Relaxed structures from a DFT study of anatase TiO2 with 2 Dy for Ti and 1 O vacancy in 8 formula units; lowest arrangement found, stress-free

They can include metastable forms, forms that only their symmetry keeps from distorting, and reference structures, such as a clean host or a free molecule. Many lattices were held, and may come from another functional. Learned potentials proposed many of the starting structures, and made any amorphous part.

A crystal, started in the anatase structure (2 Dy, 15 O and 6 Ti atoms), loosely relaxed in PBEsol with the lattice free:
23
Lattice="3.6856 3.5115 -0.4248 3.788 -3.6132 0.4648 -0.0396 1.1154 -10.6265" pbc="T T T"
O 3.92 -0.658 -9.928
O 3.601 1.688 -8.949
O 7.413 0.819 -8.808
Ti 3.62 3.203 -7.893
Dy 3.71 -0.389 -7.721
O 5.678 -0.373 -6.759
O 1.697 -0.174 -6.795
O 3.793 1.548 -6.313
O 3.567 -1.876 -5.855
Ti 5.518 1.754 -5.612
Dy 1.794 1.723 -5.455
O 5.537 0.524 -4.204
O 1.795 -0.303 -4.09
O 2.216 1.99 -3.291
Ti 5.704 0.091 -2.411
Ti 2.055 0.41 -2.291
O 3.784 -0.312 -2.172
O 3.873 -3.159 -1.612
O 3.055 1.658 -0.826
O 1.823 -0.517 -0.592
Ti 3.672 3.341 -0.557
O 5.54 0.261 -0.488
Ti 3.752 -0.139 -0.078

A crystal, started in the anatase structure (2 Dy, 15 O and 6 Ti atoms), loosely relaxed in PBEsol with the lattice free:
23
Lattice="3.7589 3.5609 0.3837 3.7763 -3.5697 -0.2692 -0.1348 -0.8172 -10.6688" pbc="T T T"
O 3.674 -2.88 -10.338
O 3.712 -0.833 -8.803
O 3.693 1.958 -8.553
Dy 3.726 -3.083 -8.122
Ti 3.708 0.458 -7.503
O 1.931 0.408 -6.826
O 5.47 0.371 -6.792
O 3.579 -1.516 -6.258
O 3.797 2.164 -5.949
Ti 1.797 -1.504 -5.713
Dy 5.577 -1.534 -5.391
O 1.763 -0.31 -4.261
O 5.503 0.611 -4.126
O 5.88 -1.737 -3.153
Ti 1.862 0.088 -2.453
O 3.733 -3.352 -2.449
Ti 5.627 -0.1 -2.418
O 3.725 -0.283 -2.164
O 1.757 -0.517 -0.642
O 5.526 0.148 -0.523
Ti 3.698 -0.186 -0.088
O 3.197 1.569 -0.109
Ti 3.686 3.29 0.228

A crystal, started in the anatase structure (2 Dy, 15 O and 6 Ti atoms), relaxed in PBEsol with the lattice free:
23
Lattice="3.9291 3.7231 0.2301 3.7597 -3.5619 0.1382 -0.5051 -0.0915 -10.5144" pbc="T T T"
Dy 6.436 0.185 -10.019
O 2.861 -1.406 -9.612
O 2.467 1.593 -9.363
O 0.124 -0.244 -8.564
O 4.798 0.346 -8.339
Dy 4.373 -1.773 -7.894
Ti 3.93 1.798 -7.717
O 2.416 1.552 -6.677
O 5.002 2.017 -6.168
O 3.798 -1.802 -5.646
Ti 2.041 -1.855 -4.962
Ti 1.673 1.751 -4.944
O 5.915 -0.053 -4.389
O 2.115 0.001 -4.443
O 5.181 1.826 -2.955
O 4.981 -1.814 -2.887
Ti 1.421 -0.066 -2.464
Ti 5.313 0.034 -2.307
O 3.248 -0.185 -1.989
O 7.068 -0.14 -1.779
O 1.362 0.297 -0.622
O 4.987 0.623 -0.533
Ti 3.188 0.191 -0.051

A crystal, started in the anatase structure (2 Dy, 15 O and 6 Ti atoms), relaxed in r2SCAN+rVV10 with the lattice free:
23
Lattice="3.8173 3.6441 0.243 3.7012 -3.5306 0.0347 -0.3608 -0.2563 -10.6234" pbc="T T T"
Dy 6.394 0.069 -10.237
O 2.887 -1.465 -9.719
O 2.524 1.464 -9.441
O 0.311 -0.331 -8.73
O 4.858 0.223 -8.477
Dy 4.369 -1.867 -8.009
Ti 3.98 1.652 -7.847
O 2.519 1.375 -6.741
O 5.081 1.908 -6.283
O 3.892 -1.882 -5.784
Ti 2.152 -1.929 -5.05
Ti 1.828 1.607 -4.984
O 5.999 -0.204 -4.451
O 2.295 -0.118 -4.403
O 4.765 -1.962 -3.131
O 4.933 1.625 -3.14
Ti 1.325 -0.198 -2.522
Ti 5.091 -0.121 -2.401
O 3.119 -0.48 -1.927
O 6.826 -0.391 -1.815
O 1.284 0.476 -0.745
O 4.815 0.711 -0.671
Ti 3.063 0.264 -0.077

A crystal, started in the anatase structure (2 Dy, 15 O and 6 Ti atoms), relaxed in LDA with the lattice free:
23
Lattice="3.7915 3.6362 0.2359 3.6818 -3.531 0.0689 -0.4029 -0.1971 -10.4818" pbc="T T T"
Dy 6.325 0.077 -10.066
O 2.848 -1.461 -9.584
O 2.473 1.491 -9.302
O 0.274 -0.3 -8.609
O 4.774 0.234 -8.367
Dy 4.311 -1.84 -7.879
Ti 3.905 1.673 -7.759
O 2.457 1.435 -6.645
O 4.996 1.908 -6.208
O 3.818 -1.858 -5.672
Ti 2.083 -1.893 -4.969
Ti 1.757 1.644 -4.911
O 5.883 -0.158 -4.358
O 2.206 -0.085 -4.363
O 4.904 1.671 -3.055
O 4.772 -1.917 -3.012
Ti 1.312 -0.16 -2.48
Ti 5.072 -0.079 -2.357
O 3.13 -0.407 -1.924
O 6.821 -0.328 -1.782
O 1.3 0.433 -0.696
O 4.81 0.695 -0.623
Ti 3.072 0.22 -0.061
